Relaxed structures from a DFT study of these cases:
- an O vacancy with added NH near the interface of amorphous HfO2 on amorphous In2O3
- an O vacancy near the interface of amorphous HfO2 on amorphous In2O3

They can include metastable forms and reference structures, such as a clean host or a free molecule. Learned potentials proposed many of the starting structures, and made any amorphous part.

A periodic cell (HHf40In52NO157, charge +4, net moment 2 μB), relaxed in HSE06:
251
Lattice="11 0 0 0 11 0 0 0 26.2338" pbc="T T T"
O 10.863 9.512 0.007
O 9.541 7.206 0.336
Hf 7.723 8.132 0.274
O 5.79 9.435 0.289
O 0.059 4.534 0.407
Hf 5.636 5.467 0.356
O 3.93 6.416 0.486
In 9.813 0.259 0.637
O 1.044 0.832 0.592
In 1.84 5.678 0.584
O 7.721 0.902 0.726
O 2.761 3.674 0.976
O 2.755 9.704 1.095
In 5.744 0.325 1.414
In 0.807 2.886 1.425
In 4.205 8.273 1.353
O 3.808 1.279 1.596
O 6.585 7.059 1.603
O 8.646 9.385 1.678
O 9.927 1.983 1.911
In 10.769 8.325 1.919
O 1.577 7.236 2.049
In 7.953 2.836 2.059
O 5.624 4.581 2.121
In 2.14 0.157 2.465
O 6.136 1.996 2.654
In 4.242 3.056 2.711
O 1.039 4.747 2.898
O 8.277 4.659 3.143
O 0.261 10.136 3.062
O 1.387 1.954 3.293
O 4.278 7.536 3.329
O 5.669 10.199 3.265
In 6.525 5.959 3.448
In 7.533 9.248 3.379
In 10.199 5.337 3.615
O 10.107 7.431 3.739
In 2.405 6.44 3.774
In 10.329 1.48 3.957
O 8.297 1.985 4.094
O 3.538 4.52 4.15
O 7.254 7.589 4.461
O 2.713 10.569 4.511
In 6.37 0.969 4.589
In 1.645 3.599 4.644
O 4.382 2.03 4.66
O 10.49 3.451 4.832
In 4.259 9.067 4.793
In 0.834 9.569 5.016
O 7.923 10.461 4.976
In 8.248 3.676 5.348
O 2.275 8.034 5.26
O 6.4 5.073 5.403
O 1.367 5.571 5.567
In 9.008 7.517 5.637
O 10.793 0.466 5.689
O 9.256 5.494 5.675
In 4.819 3.748 5.81
In 3.261 0.88 6.135
O 6.733 2.466 6.193
O 5.135 10.736 6.153
O 1.897 2.542 6.429
O 10.404 8.891 6.454
O 4.68 7.958 6.552
In 9.082 10.575 6.641
In 10.839 4.843 6.905
In 2.65 6.736 6.972
In 6.022 6.387 7.125
O 4.206 5.232 7.241
O 7.62 7.851 7.212
In 0.421 1.576 7.546
O 4.285 2.37 7.467
O 9.8 3.072 7.534
O 1.969 10.895 7.659
In 5.768 9.399 7.781
In 6.097 1.429 7.856
O 7.483 10.813 8.011
O 1.586 4.961 8.157
O 10.2 6.381 8.194
O 10.235 0.067 8.391
In 3.034 3.617 8.517
O 7.325 5.198 8.634
O 1.765 7.667 8.601
In 0.493 9.281 8.57
O 4.808 0.012 9.008
In 8.467 7.095 8.972
O 5.74 7.715 9.035
In 8.763 3.526 9.311
O 1.615 2.155 9.41
In 2.767 0.321 9.622
O 6.711 2.445 9.599
In 0.701 6.05 9.664
O 9.663 8.816 9.669
In 8.762 10.809 9.917
O 4.137 4.212 10.172
O 10.375 4.462 10.189
In 6.099 4.571 10.197
O 1.45 9.953 10.477
O 9.411 1.82 10.601
O 6.893 10.121 10.712
In 5.72 0.857 10.821
O 7.986 7.174 11.047
In 6.099 8.135 10.954
In 0.428 2.886 11.055
O 3.747 0.973 11.392
O 7.761 4.287 11.4
O 0.436 7.127 11.435
O 1.639 4.696 11.527
In 9.663 8.236 11.763
O 5.665 6.053 11.93
O 3.526 7.342 11.863
In 3.598 5.16 11.958
In 1.89 8.612 11.968
O 9.146 10.282 12.037
In 8.385 2.586 12.34
O 6.785 1.26 12.54
O 1.038 1.566 12.735
In 0.106 5.485 12.839
O 10.262 3.61 12.885
In 7.596 5.812 12.865
O 6.039 8.825 12.943
In 3.155 1.895 13.119
O 4.403 3.518 13.188
In 7.375 10.406 13.273
In 10.625 10.985 13.251
O 9.379 6.804 13.378
O 0.171 8.978 13.356
Hf 4.556 7.677 13.614
O 3.091 9.088 13.667
O 9.259 1.549 13.981
O 3.778 5.849 14.219
O 1.572 3.868 14.258
O 7.219 3.857 14.271
Hf 0.145 2.582 14.596
O 6.343 6.465 14.559
O 0.605 6.333 14.691
O 8.703 9.367 14.724
O 3.676 0.79 14.814
Hf 5.235 4.363 14.849
O 0.533 0.45 15.099
Hf 10.371 8.001 15.117
O 6.952 0.462 15.223
In 2.25 10.255 15.174
Hf 8 2.363 15.53
Hf 2.192 5.365 15.502
O 9.741 3.658 15.635
O 4.938 8.724 15.611
O 1.237 8.539 15.815
O 3.538 3.824 15.993
O 5.916 2.704 16.226
O 9.09 6.523 16.189
Hf 5.073 0.851 16.334
N 4.277 9.472 16.316
Hf 7.105 6.803 16.442
Hf 8.181 10.287 16.533
O 9.262 0.998 16.553
O 0.941 2.375 16.592
O 3.233 6.952 16.62
O 5.635 5.371 16.724
O 9.985 9.255 16.959
O 7.135 8.598 17.117
H 3.908 6.522 17.162
Hf 9.424 4.753 17.275
Hf 0.136 0.761 17.408
O 8.047 3.281 17.422
O 1.551 4.935 17.363
O 1.676 10.387 17.549
O 3.693 1.146 17.716
Hf 2.566 3.093 17.695
Hf 2.011 8.256 17.651
O 6.28 10.922 17.654
Hf 6.275 4.043 18.035
O 0.355 7.269 18.103
O 7.666 5.654 18.18
O 4.423 3.478 18.542
O 8.499 10.312 18.705
O 10.519 4.399 18.853
O 10.078 1.52 19.04
O 1.477 1.599 18.977
Hf 9.903 8.621 18.954
O 5.602 7.653 19.091
Hf 6.586 9.454 19.053
O 2.85 6.71 19.279
Hf 2.857 0.122 19.415
Hf 1.105 5.737 19.421
O 8.172 7.914 19.533
O 2.466 9.122 19.469
O 2.15 3.878 19.63
O 6.107 4.486 20.094
O 4.789 10.087 20.056
Hf 0.205 2.878 20.168
O 10.55 9.962 20.223
Hf 6.985 6.476 20.322
Hf 8.884 0.58 20.382
Hf 3.966 7.974 20.406
Hf 4.171 3.525 20.54
O 0.003 7.379 20.525
O 3.852 1.532 20.636
O 7.161 1.768 20.556
O 7.202 10.196 20.981
O 8.481 5.173 21.109
O 0.312 4.846 21.209
O 9.541 2.464 21.327
O 1.862 10.805 21.325
O 5.401 6.998 21.478
Hf 5.668 0.626 21.566
Hf 0.847 9.064 21.712
Hf 7.465 3.496 21.764
O 3.26 4.669 21.892
O 1.104 2.421 21.986
O 2.656 8.002 21.969
O 5.404 2.787 22.147
Hf 9.89 6.409 22.055
O 7.865 7.459 22.06
O 9.318 0.103 22.324
O 10.014 8.487 22.68
O 4.229 10.935 22.761
Hf 2.434 1.032 22.91
O 6.418 4.909 22.939
Hf 8.08 9.542 22.886
Hf 1.381 4.373 23.012
O 0.729 6.428 23.11
Hf 10.192 1.765 23.296
O 6.769 0.342 23.427
Hf 6.382 6.89 23.419
O 8.172 2.83 23.494
Hf 4.452 4.404 23.582
O 6.16 8.903 23.573
O 3.003 2.835 23.786
O 1.144 9.056 23.808
O 0.781 0.629 23.923
O 4.506 6.448 23.9
O 10.76 3.64 23.956
O 9.345 6.233 24.036
Hf 2.578 7.301 23.983
O 2.534 5.206 24.46
Hf 5.005 10.295 24.561
Hf 10.468 7.926 24.76
O 8.544 8.99 24.797
O 3.142 0.464 24.902
O 3.497 8.925 24.889
O 9.311 1.117 25
Hf 7.407 1.816 25.106
O 5.092 3.869 25.434
In 9.478 4.667 25.378
O 6.872 6.579 25.374
O 5.505 1.097 25.577
O 1.26 7.309 25.58
Hf 1.756 10.144 25.57
In 3.615 2.269 25.884
O 7.876 3.603 26.211

A periodic cell (HHf40In52NO157, charge +3, net moment 1 μB), relaxed in HSE06:
251
Lattice="11 0 0 0 11 0 0 0 26.2338" pbc="T T T"
O 10.882 9.512 0.011
O 9.552 7.193 0.318
Hf 7.735 8.133 0.263
O 5.822 9.449 0.276
O 0.093 4.534 0.393
Hf 5.628 5.488 0.363
O 3.932 6.446 0.505
In 9.851 0.268 0.626
O 1.07 0.828 0.601
In 1.855 5.698 0.562
O 7.755 0.891 0.728
O 2.782 3.681 0.984
O 2.788 9.686 1.104
In 5.77 0.336 1.405
In 0.83 2.9 1.446
In 4.282 8.291 1.392
O 3.825 1.276 1.598
O 6.56 7.098 1.624
O 8.656 9.347 1.701
O 9.949 1.98 1.916
In 10.743 8.318 1.934
In 7.978 2.838 2.063
O 5.627 4.588 2.124
O 1.525 7.209 2.06
In 2.153 0.144 2.467
O 6.156 2.001 2.652
In 4.248 3.054 2.715
O 1.046 4.722 2.916
O 8.34 4.701 2.993
O 0.255 10.137 3.072
O 5.672 10.19 3.243
O 1.404 1.938 3.306
In 6.624 5.886 3.447
O 4.228 7.559 3.357
In 7.509 9.2 3.381
In 10.205 5.314 3.634
In 2.388 6.433 3.777
O 10.099 7.422 3.772
In 10.335 1.454 3.949
O 8.302 2.006 4.12
O 3.539 4.493 4.17
O 7.233 7.547 4.479
O 2.694 10.552 4.519
In 6.375 0.949 4.58
O 4.394 1.991 4.662
In 1.641 3.587 4.668
O 10.498 3.418 4.833
In 4.23 9.043 4.842
In 0.811 9.553 5.03
O 7.909 10.438 4.972
O 2.252 8.023 5.286
O 6.451 4.986 5.412
In 8.335 3.556 5.546
O 1.345 5.564 5.572
O 10.749 0.444 5.697
O 9.252 5.46 5.669
In 8.994 7.486 5.661
In 4.836 3.702 5.813
In 3.242 0.853 6.138
O 6.73 2.37 6.237
O 5.106 10.664 6.169
O 1.871 2.52 6.449
O 10.383 8.869 6.474
O 4.648 7.894 6.604
In 9.039 10.536 6.66
In 10.819 4.884 6.952
In 2.648 6.71 6.983
In 6.026 6.32 7.116
O 4.2 5.182 7.227
O 7.591 7.817 7.204
In 0.381 1.542 7.537
O 4.256 2.324 7.466
O 9.694 3.082 7.465
O 1.929 10.868 7.641
In 5.738 9.322 7.833
In 6.044 1.349 7.881
O 1.573 4.967 8.15
O 7.445 10.739 8.06
O 10.114 6.382 8.259
O 10.184 0.052 8.398
In 2.995 3.582 8.509
O 7.294 5.135 8.614
O 1.736 7.647 8.6
In 0.431 9.242 8.585
In 8.337 7.1 9.044
O 4.764 10.937 9.019
O 5.841 7.657 9.098
In 8.742 3.508 9.328
O 1.568 2.124 9.39
In 2.721 0.29 9.606
O 6.644 2.363 9.618
In 0.683 6.042 9.681
O 9.601 8.798 9.685
In 8.684 10.77 9.948
O 10.428 4.387 10.102
O 4.07 4.186 10.158
In 6.06 4.461 10.172
O 1.43 9.91 10.459
O 9.365 1.789 10.582
O 6.787 10.032 10.84
In 5.658 0.798 10.853
In 0.422 2.863 11.066
O 7.908 7.209 11.134
In 5.866 8.004 11.102
O 7.814 4.244 11.322
O 3.68 0.963 11.374
O 0.442 7.143 11.441
O 1.653 4.74 11.521
O 5.696 5.854 11.787
In 9.634 8.225 11.79
In 3.63 5.226 11.963
O 3.702 7.48 11.952
In 1.914 8.607 11.972
O 9.108 10.28 12.027
In 8.35 2.557 12.332
O 6.744 1.245 12.547
O 0.995 1.549 12.732
In 7.576 5.775 12.832
O 10.253 3.614 12.852
In 0.119 5.485 12.851
In 3.11 1.922 13.098
O 5.931 8.771 13.1
O 4.397 3.503 13.168
In 7.299 10.349 13.232
O 0.137 8.979 13.342
In 10.549 10.97 13.291
O 9.376 6.75 13.377
O 2.963 9.153 13.717
O 9.232 1.561 13.972
Hf 4.442 7.838 14.007
O 3.772 5.853 14.126
O 7.215 3.842 14.227
O 1.551 3.882 14.223
Hf 0.104 2.607 14.578
O 6.325 6.466 14.577
O 0.635 6.361 14.681
O 8.7 9.373 14.668
O 3.598 0.847 14.791
Hf 5.238 4.303 14.827
O 0.456 0.511 15.126
Hf 10.364 7.994 15.115
O 6.945 0.438 15.204
In 2.166 10.352 15.208
Hf 7.939 2.326 15.531
Hf 2.214 5.362 15.456
O 9.706 3.654 15.618
O 4.827 9.337 15.65
O 1.2 8.594 15.817
O 3.536 3.836 15.958
O 5.89 2.664 16.195
O 9.11 6.472 16.183
Hf 5.023 0.607 16.295
O 3.396 7.065 16.339
Hf 7.136 6.77 16.434
Hf 8.173 10.252 16.5
O 9.226 0.982 16.552
O 0.931 2.465 16.587
N 3.936 9.691 16.576
O 5.632 5.362 16.71
H 4.083 6.592 16.84
O 9.889 9.12 16.9
O 7.071 8.579 17.061
Hf 9.412 4.723 17.274
Hf 0.102 0.875 17.423
O 8.042 3.245 17.421
O 1.659 5.042 17.351
Hf 2.182 8.346 17.557
O 1.5 10.426 17.636
O 3.67 1.218 17.71
Hf 2.602 3.118 17.683
O 6.331 10.919 17.676
Hf 6.265 4.008 17.999
O 0.481 7.355 18.102
O 7.664 5.619 18.172
O 4.426 3.513 18.547
O 8.566 10.308 18.681
O 10.582 4.462 18.816
Hf 9.986 8.636 18.923
O 10.06 1.609 19.041
O 1.474 1.672 18.988
Hf 6.649 9.462 19.049
O 5.663 7.673 19.105
O 2.948 6.758 19.206
Hf 2.867 0.186 19.372
Hf 1.179 5.816 19.368
O 2.615 9.178 19.386
O 8.258 7.882 19.479
O 2.184 3.934 19.621
O 6.138 4.475 20.086
O 4.876 10.121 20.089
Hf 0.228 2.952 20.171
O 10.566 9.994 20.243
Hf 7.026 6.472 20.288
Hf 8.933 0.58 20.382
Hf 4.02 8.005 20.391
Hf 4.191 3.553 20.538
O 0.056 7.417 20.527
O 3.879 1.556 20.62
O 7.193 1.764 20.57
O 7.273 10.195 20.973
O 8.512 5.175 21.106
O 0.345 4.891 21.199
O 9.574 2.484 21.336
O 1.893 10.82 21.311
Hf 5.691 0.622 21.536
O 5.438 6.976 21.467
Hf 0.859 9.098 21.718
Hf 7.485 3.499 21.757
O 3.281 4.689 21.905
O 2.674 8.018 21.937
O 1.139 2.456 21.98
Hf 9.919 6.429 22.033
O 7.893 7.472 22.033
O 5.419 2.803 22.146
O 9.345 0.122 22.337
O 10.034 8.505 22.685
O 4.256 10.967 22.761
Hf 2.456 1.049 22.901
Hf 8.104 9.556 22.88
Hf 1.4 4.399 23.008
O 6.452 4.902 22.96
O 0.74 6.453 23.125
Hf 10.218 1.787 23.292
O 6.796 0.332 23.428
Hf 6.417 6.888 23.399
O 8.191 2.822 23.488
Hf 4.481 4.407 23.582
O 6.183 8.901 23.561
O 3.025 2.846 23.797
O 1.17 9.074 23.802
O 0.806 0.647 23.909
O 10.777 3.666 23.95
O 4.535 6.456 23.894
O 9.352 6.244 24.018
Hf 2.608 7.32 23.961
O 2.551 5.23 24.464
Hf 5.036 10.311 24.545
Hf 10.491 7.929 24.751
O 8.564 8.996 24.8
O 3.16 0.464 24.908
O 3.529 8.936 24.866
O 9.346 1.129 25
Hf 7.441 1.817 25.102
O 5.094 3.892 25.449
In 9.495 4.69 25.383
O 6.879 6.582 25.381
O 5.529 1.113 25.574
O 1.298 7.349 25.573
Hf 1.792 10.126 25.579
In 3.628 2.273 25.885
O 7.908 3.59 26.196

A periodic cell (HHf40In52NO157, charge +3, net moment 1 μB), relaxed in HSE06:
251
Lattice="11 0 0 0 11 0 0 0 26.2338" pbc="T T T"
O 10.876 9.503 0.049
Hf 7.706 8.126 0.298
O 5.787 9.423 0.312
O 0.057 4.516 0.428
Hf 5.664 5.454 0.372
O 9.531 7.195 0.37
O 3.949 6.394 0.495
O 1.046 0.83 0.6
In 1.849 5.661 0.597
In 9.808 0.24 0.666
O 7.726 0.878 0.735
O 2.763 3.665 0.983
O 2.766 9.707 1.105
In 5.75 0.316 1.433
In 0.81 2.873 1.437
In 4.194 8.254 1.361
O 3.817 1.278 1.614
O 6.588 7.039 1.63
O 8.646 9.367 1.711
O 9.926 1.964 1.935
In 10.767 8.315 1.954
In 7.964 2.843 2.087
O 5.648 4.556 2.137
O 1.583 7.236 2.051
In 2.148 0.152 2.48
O 6.159 1.977 2.673
In 4.257 3.048 2.726
O 1.071 4.748 2.907
O 8.345 4.696 3.023
O 0.266 10.133 3.08
O 1.396 1.947 3.302
O 4.247 7.556 3.336
O 5.672 10.191 3.282
In 7.517 9.219 3.4
In 6.625 5.891 3.46
In 10.218 5.307 3.627
In 2.406 6.442 3.787
O 10.142 7.412 3.775
In 10.334 1.472 3.969
O 8.308 2.029 4.144
O 3.561 4.507 4.164
O 7.273 7.553 4.478
O 2.713 10.565 4.516
In 6.384 0.961 4.603
O 4.393 2.014 4.671
In 1.67 3.594 4.655
O 10.528 3.437 4.835
In 4.256 9.059 4.811
In 0.841 9.566 5.037
O 7.943 10.464 4.965
O 2.278 8.035 5.287
O 6.463 5.012 5.421
In 8.337 3.587 5.551
O 1.387 5.567 5.575
O 10.779 0.453 5.698
O 9.279 5.466 5.676
In 9.033 7.489 5.656
In 4.848 3.724 5.821
In 3.261 0.866 6.14
O 6.727 2.41 6.236
O 5.134 10.703 6.158
O 1.885 2.53 6.442
O 10.414 8.879 6.472
O 4.693 7.921 6.554
In 9.071 10.546 6.655
In 10.864 4.856 6.933
In 2.68 6.722 6.987
In 6.048 6.348 7.126
O 4.227 5.203 7.235
O 7.642 7.825 7.213
In 0.408 1.552 7.542
O 4.272 2.335 7.472
O 9.709 3.075 7.455
O 1.957 10.873 7.63
In 5.772 9.352 7.797
In 6.069 1.368 7.875
O 7.474 10.765 8.018
O 1.608 4.958 8.151
O 10.212 6.391 8.21
O 10.22 0.059 8.392
In 3.025 3.583 8.523
O 7.333 5.153 8.618
O 1.782 7.645 8.615
In 0.477 9.242 8.567
In 8.458 7.072 8.996
O 5.773 7.655 9.024
O 4.791 10.949 9
In 8.75 3.483 9.321
O 1.591 2.128 9.396
In 2.755 0.299 9.595
O 6.686 2.391 9.604
In 0.719 6.018 9.686
O 9.664 8.798 9.675
In 8.752 10.776 9.94
O 10.433 4.377 10.075
O 4.121 4.192 10.158
In 6.1 4.51 10.19
O 1.446 9.93 10.433
O 9.398 1.792 10.593
O 6.87 10.061 10.709
In 5.712 0.799 10.825
In 6.027 8.035 10.974
In 0.424 2.862 11.077
O 7.99 7.162 11.058
O 3.735 0.992 11.342
O 7.819 4.24 11.344
O 0.445 7.104 11.444
O 1.649 4.704 11.527
O 5.721 5.932 11.839
O 3.629 7.374 11.827
In 9.665 8.225 11.783
In 3.624 5.205 11.938
In 1.916 8.578 11.9
O 9.154 10.282 12.038
In 8.387 2.556 12.351
O 6.785 1.227 12.533
O 1.032 1.559 12.764
In 7.617 5.766 12.846
O 10.262 3.609 12.866
In 0.148 5.476 12.907
O 6.072 8.755 12.931
In 3.161 1.93 13.068
O 4.405 3.551 13.16
O 0.165 8.954 13.345
In 7.354 10.37 13.259
In 10.597 10.946 13.344
O 9.391 6.765 13.376
O 3.074 9.129 13.542
Hf 4.558 7.742 13.734
O 9.275 1.548 14.004
O 7.23 3.825 14.217
O 3.777 5.865 14.19
O 1.513 3.935 14.252
Hf 0.148 2.582 14.616
O 6.348 6.416 14.557
O 0.626 6.396 14.748
O 8.707 9.418 14.676
O 3.71 0.916 14.757
Hf 5.243 4.35 14.83
Hf 10.351 8.022 15.134
In 2.352 10.272 15.073
O 0.586 0.443 15.165
O 6.939 0.461 15.239
Hf 7.975 2.364 15.54
Hf 2.215 5.39 15.51
O 4.884 8.775 15.484
O 9.728 3.666 15.637
O 1.187 8.695 15.856
O 3.53 3.841 15.983
N 4.233 9.718 16.115
O 5.916 2.73 16.199
O 9.021 6.509 16.152
Hf 5.046 0.775 16.36
Hf 7.056 6.84 16.454
Hf 8.163 10.281 16.527
O 9.253 1.003 16.567
O 0.935 2.418 16.6
O 3.207 7.006 16.559
O 5.589 5.397 16.734
O 9.832 9.108 16.9
H 3.96 6.63 17.035
O 7.068 8.652 17.115
Hf 9.401 4.786 17.263
O 8.035 3.304 17.422
O 1.589 4.978 17.38
Hf 0.08 0.823 17.473
O 3.52 1.056 17.641
Hf 2.006 8.303 17.634
Hf 2.554 3.123 17.688
O 6.308 0.009 17.753
Hf 6.248 4.039 18.009
O 0.329 7.271 18.119
O 7.635 5.672 18.18
O 1.03 10.168 18.207
O 4.444 3.343 18.539
O 8.576 10.356 18.703
O 10.519 4.432 18.836
O 3.257 9.271 18.855
O 1.473 1.679 18.986
Hf 9.998 8.736 18.962
O 10.054 1.577 19.073
O 5.681 7.687 19.11
Hf 6.648 9.498 19.082
O 2.762 6.878 19.328
Hf 2.835 0.155 19.426
Hf 1.097 5.791 19.416
O 8.271 7.928 19.502
O 2.185 3.948 19.628
O 6.089 4.502 20.076
Hf 0.203 2.931 20.172
Hf 7.032 6.501 20.272
O 4.955 10.117 20.294
Hf 4.033 8.063 20.401
Hf 8.929 0.577 20.463
Hf 4.179 3.527 20.537
O 10.413 9.989 20.474
O 7.175 1.779 20.629
O 0.037 7.457 20.576
O 3.839 1.531 20.663
O 7.322 10.21 21.017
O 8.492 5.175 21.119
O 0.3 4.875 21.207
O 1.91 10.707 21.261
O 9.579 2.467 21.372
O 5.426 6.999 21.445
Hf 5.711 0.61 21.599
Hf 7.459 3.516 21.792
Hf 0.774 9.075 21.831
O 3.267 4.676 21.895
O 2.657 8.096 21.93
O 1.143 2.437 21.965
Hf 9.887 6.424 22.07
O 7.88 7.463 22.058
O 5.389 2.826 22.164
O 9.286 0.154 22.459
O 9.987 8.475 22.784
O 4.245 10.979 22.81
Hf 2.467 1.044 22.877
Hf 8.094 9.551 22.928
Hf 1.401 4.39 22.997
O 6.429 4.917 22.974
O 0.765 6.457 23.079
Hf 10.22 1.785 23.329
Hf 6.364 6.905 23.391
O 6.778 0.341 23.486
O 8.178 2.85 23.521
Hf 4.459 4.405 23.578
O 6.161 8.919 23.576
O 3.009 2.828 23.787
O 0.807 0.601 23.864
O 4.488 6.467 23.855
O 1.133 9.044 23.875
O 10.795 3.661 23.966
Hf 2.573 7.307 23.967
O 9.38 6.211 24.056
O 2.541 5.209 24.455
Hf 5.007 10.304 24.587
Hf 10.459 7.911 24.827
O 3.136 0.477 24.919
O 3.494 8.929 24.897
O 8.54 9.009 24.857
O 9.36 1.19 25.064
Hf 7.421 1.812 25.124
O 5.087 3.878 25.439
In 9.48 4.636 25.391
O 6.851 6.601 25.368
O 5.507 1.103 25.609
O 1.263 7.266 25.585
Hf 1.767 10.155 25.592
In 3.625 2.275 25.89
O 7.856 3.608 26.228

A periodic cell (HHf40In52NO157, charge +2), relaxed in HSE06:
251
Lattice="11 0 0 0 11 0 0 0 26.2338" pbc="T T T"
O 10.869 9.494 0.037
O 9.504 7.176 0.319
Hf 7.698 8.128 0.268
O 5.789 9.458 0.283
O 10.995 4.528 0.42
Hf 5.536 5.518 0.358
O 3.839 6.466 0.54
In 9.822 0.234 0.633
O 1.052 0.839 0.567
O 7.735 0.843 0.726
In 1.765 5.684 0.659
O 2.719 3.672 0.99
O 2.756 9.703 1.115
In 5.736 0.346 1.399
In 0.772 2.881 1.416
In 4.25 8.308 1.412
O 3.79 1.283 1.602
O 6.477 7.143 1.644
O 8.635 9.328 1.718
O 9.911 1.953 1.909
In 10.702 8.337 1.945
In 7.956 2.85 2.043
O 5.572 4.617 2.119
O 1.483 7.257 2.107
In 2.123 0.157 2.469
O 6.127 2.024 2.627
In 4.209 3.071 2.701
O 1.024 4.764 2.898
O 8.299 4.712 2.993
O 0.214 10.173 3.09
O 5.646 10.21 3.245
O 1.367 1.954 3.29
In 6.584 5.9 3.442
O 4.185 7.584 3.386
In 7.469 9.202 3.386
In 10.169 5.325 3.623
In 2.352 6.464 3.812
O 10.055 7.43 3.778
In 10.3 1.442 3.937
O 8.268 2.011 4.104
O 3.5 4.506 4.172
O 7.198 7.551 4.489
O 2.668 10.565 4.516
In 6.352 0.965 4.561
O 4.37 2.006 4.647
In 1.596 3.606 4.655
O 10.459 3.425 4.781
In 4.206 9.06 4.87
In 0.79 9.583 5.049
O 7.889 10.448 4.968
O 2.224 8.048 5.329
O 6.423 4.997 5.407
In 8.315 3.562 5.533
O 1.302 5.577 5.579
O 10.715 0.461 5.701
O 9.233 5.466 5.68
In 8.968 7.493 5.664
In 4.805 3.718 5.802
In 3.216 0.876 6.123
O 6.701 2.382 6.22
O 5.086 10.681 6.164
O 1.836 2.538 6.434
O 10.359 8.882 6.48
O 4.634 7.907 6.628
In 9.01 10.546 6.665
In 10.782 4.909 6.991
In 2.622 6.718 7.008
In 6.013 6.324 7.121
O 4.179 5.195 7.223
O 7.578 7.83 7.209
O 9.66 3.085 7.436
In 0.354 1.554 7.534
O 4.227 2.335 7.455
O 1.905 10.88 7.606
In 6.014 1.345 7.851
In 5.737 9.321 7.851
O 1.564 4.996 8.148
O 7.425 10.748 8.061
O 10.104 6.432 8.28
O 10.158 0.063 8.401
In 2.969 3.59 8.508
O 7.279 5.143 8.6
O 1.722 7.661 8.63
In 0.387 9.233 8.582
O 4.747 10.933 8.993
In 8.306 7.112 9.066
O 5.859 7.653 9.116
In 8.704 3.469 9.322
O 1.544 2.132 9.376
In 2.701 0.297 9.564
O 6.636 2.365 9.581
In 0.668 6.035 9.711
O 9.579 8.815 9.708
O 10.428 4.346 9.993
In 8.67 10.778 9.975
O 4.056 4.186 10.145
In 6.049 4.46 10.163
O 1.396 9.938 10.426
O 9.345 1.788 10.61
In 5.658 0.79 10.825
O 6.769 10.021 10.821
In 0.387 2.889 11.066
In 5.826 7.984 11.133
O 7.91 7.222 11.16
O 3.675 0.981 11.309
O 7.817 4.24 11.297
O 1.639 4.753 11.501
O 0.427 7.138 11.46
O 5.708 5.847 11.751
In 9.628 8.241 11.819
In 3.631 5.259 11.945
O 3.673 7.47 11.919
In 1.899 8.607 11.902
O 9.075 10.302 12.066
In 8.325 2.581 12.378
O 6.734 1.238 12.518
O 1.01 1.603 12.734
O 10.246 3.66 12.844
In 7.598 5.782 12.817
In 3.125 1.997 12.993
In 0.19 5.507 12.953
O 4.435 3.531 13.11
O 5.899 8.751 13.106
In 7.249 10.332 13.235
In 10.548 0.007 13.309
O 0.099 9.011 13.315
O 9.406 6.744 13.399
O 2.935 9.206 13.603
O 9.28 1.595 13.998
O 3.834 5.843 14.08
Hf 4.365 7.881 14.09
O 7.249 3.789 14.194
O 1.51 4.039 14.233
Hf 0.143 2.677 14.584
O 6.371 6.422 14.552
O 3.638 0.951 14.684
O 8.637 9.318 14.701
Hf 5.272 4.331 14.796
O 0.68 6.464 14.777
O 0.511 0.579 15.136
Hf 10.332 8.02 15.12
In 2.244 10.446 15.058
O 6.999 0.459 15.155
Hf 2.333 5.495 15.52
O 4.915 9.456 15.456
Hf 7.983 2.314 15.563
O 9.711 3.66 15.655
O 1.067 8.889 15.789
O 3.562 3.853 15.924
O 3.271 7.296 16.042
Hf 5.053 0.689 16.166
O 5.92 2.673 16.174
O 9.074 6.462 16.186
Hf 7.104 6.792 16.423
N 3.97 9.796 16.46
Hf 8.152 10.2 16.523
O 9.234 0.916 16.596
O 0.946 2.513 16.583
O 5.678 5.332 16.677
O 9.805 9.011 16.954
O 7 8.568 17.189
Hf 9.384 4.75 17.297
H 4.358 9.456 17.339
Hf 0.141 0.891 17.436
O 1.8 5.099 17.41
Hf 2.189 8.408 17.357
O 8.046 3.251 17.459
O 6.373 0.015 17.566
O 3.647 1.201 17.63
Hf 2.621 3.123 17.663
O 1.371 10.344 17.928
Hf 6.255 4.005 18.005
O 0.642 7.379 18.122
O 7.615 5.656 18.198
O 4.436 3.462 18.563
O 10.62 4.453 18.774
O 8.528 10.191 18.782
O 1.494 1.687 18.946
Hf 10.132 8.635 18.979
O 10.07 1.558 19.053
O 3.176 9.059 19.091
Hf 6.545 9.705 19.083
Hf 2.92 0.155 19.36
Hf 1.232 5.795 19.392
O 5.838 7.872 19.392
O 2.161 3.89 19.641
O 3.122 6.377 19.556
O 8.855 7.406 19.747
O 4.952 10.66 19.939
Hf 0.234 2.934 20.148
O 6.155 4.483 20.085
Hf 7.106 6.439 20.273
Hf 8.945 0.555 20.438
O 10.526 10.006 20.378
Hf 4.131 3.633 20.542
Hf 4.014 7.757 20.514
O 7.216 1.787 20.599
O 0.356 7.506 20.589
O 3.69 1.675 20.77
O 7.218 10.222 21.022
O 0.301 4.917 21.166
O 8.483 5.146 21.225
O 1.973 10.721 21.209
O 9.597 2.452 21.343
O 5.444 6.726 21.517
Hf 5.656 0.752 21.557
Hf 7.471 3.497 21.814
Hf 0.854 9.122 21.822
Hf 9.896 6.53 21.915
O 1.115 2.467 21.974
O 3.228 4.703 21.958
O 7.823 7.525 22.046
O 2.731 8.075 22.037
O 5.4 2.832 22.141
O 9.275 0.129 22.397
O 9.996 8.518 22.692
O 4.264 10.931 22.741
Hf 2.5 1.068 22.808
Hf 8.034 9.551 22.907
Hf 1.346 4.43 23
O 6.454 4.82 23.121
O 0.694 6.463 23.128
Hf 10.237 1.766 23.285
Hf 6.429 6.827 23.417
O 6.775 0.311 23.499
O 8.21 2.778 23.505
Hf 4.44 4.399 23.622
O 6.134 8.854 23.603
O 0.824 0.553 23.76
O 3.02 2.816 23.804
O 9.301 6.234 23.946
O 1.133 9.008 23.886
O 10.782 3.631 23.982
O 4.535 6.439 23.985
Hf 2.584 7.29 24.038
O 2.511 5.207 24.466
Hf 5.008 10.299 24.554
Hf 10.448 7.875 24.755
O 8.536 8.984 24.821
O 3.139 0.456 24.87
O 3.49 8.925 24.921
O 9.378 1.111 25.016
Hf 7.448 1.757 25.104
In 9.442 4.669 25.326
O 6.868 6.559 25.423
O 5.008 3.898 25.506
O 5.498 1.118 25.586
O 1.229 7.263 25.61
Hf 1.773 10.137 25.574
In 3.58 2.257 25.884
O 7.891 3.545 26.185
